Relaxed surfaces of ScZr5N4 (C2/m)

Miller indices refer to the conventional cell with roughly a = 14.0 Å, b = 3.3 Å, c = 6.6 Å, beta = 104.0°. A slab's termination, or an adsorbate's site, needn't be the most stable one. Unless it was free, the lattice is the bulk crystal's, which may come from another functional.

A (11-2) slab with F added as an adsorbate (FN16Sc4Zr20), relaxed in r2SCAN with the first 20 atoms held:
41
Lattice="7.1114 0 0 3.0896 8.7675 0 0 0 22.1285" pbc="T T F"
N 5.206 8.08 6.234
N 4.996 0.789 6.297
Zr 4.442 6.05 6.3
N 2.353 6.567 6.265
Zr 7.402 7.424 6.345
Zr 2.793 1.39 6.448
N 7.836 2.245 6.378
Zr 5.773 2.84 6.43
Sc 7.105 0.009 6.471
Zr 8.657 4.435 6.51
Zr 5.029 0.754 8.606
N 2.853 1.478 8.617
N 5.776 2.904 8.611
Zr 5.242 8.073 8.593
N 0.024 0.01 8.651
Sc 7.865 2.169 8.715
Zr 3.6 3.602 8.745
N 8.596 4.378 8.655
Zr 6.431 5.08 8.711
Zr 2.325 6.595 8.669
Zr 2.964 1.474 10.932
Zr 5.765 2.962 10.897
Sc 8.632 4.388 10.91
Zr 10.137 8.718 10.948
N 0.782 2.173 10.967
N 3.6 3.646 11.029
N 6.525 5.072 10.997
Zr 4.343 5.799 11.022
N 9.339 6.547 10.989
Zr 7.217 7.246 11.016
Zr 7.82 2.134 13.058
Zr 6.587 5.192 13.136
N 1.549 4.311 13.25
Sc 9.373 6.535 13.161
Zr 5.027 7.882 13.238
N 6.98 0.002 13.34
Zr 3.633 3.657 13.253
N 4.373 5.746 13.337
Zr 4.892 0.552 13.439
N 7.255 7.285 13.387
F 4.285 2.204 14.725

A (100) slab with F added as an adsorbate (FN16Sc4Zr20), relaxed in r2SCAN with the first 20 atoms held:
41
Lattice="6.5556 0 0 0 6.5908 0 0 0 26.2241" pbc="T T F"
N 0 3.18 6.245
N 3.278 3.18 6.245
Zr 1.639 1.635 6.363
Zr 4.917 1.635 6.363
Zr 1.639 4.729 6.38
Zr 4.917 4.729 6.38
N 1.639 1.559 8.468
N 4.917 1.559 8.468
Sc 0 3.187 8.541
Sc 3.278 3.187 8.541
N 1.639 4.795 8.512
N 4.917 4.795 8.512
Zr 0 6.472 8.522
Zr 3.278 6.472 8.522
Zr 1.639 1.62 10.693
Zr 4.917 1.62 10.693
Zr 1.639 4.715 10.736
Zr 4.917 4.715 10.736
N 0 3.17 10.755
N 3.278 3.17 10.755
N 1.641 1.499 12.982
N 4.915 1.499 12.982
Zr 0 3.042 13.039
Zr 3.278 3.046 13.033
Zr 0 6.548 12.989
Zr 3.278 6.545 12.985
Sc 1.613 1.482 15.2
Sc 4.943 1.482 15.2
Zr 1.63 4.79 15.243
Zr 4.926 4.79 15.243
N 0 6.469 15.227
N 3.278 6.467 15.211
N 0 3.105 15.27
N 3.278 3.108 15.252
Zr 3.278 3.011 17.33
Zr 3.278 6.55 17.314
Zr 0 3.12 17.44
Zr 0 6.455 17.428
N 1.614 1.49 17.497
N 4.941 1.49 17.497
F 0 4.802 18.852
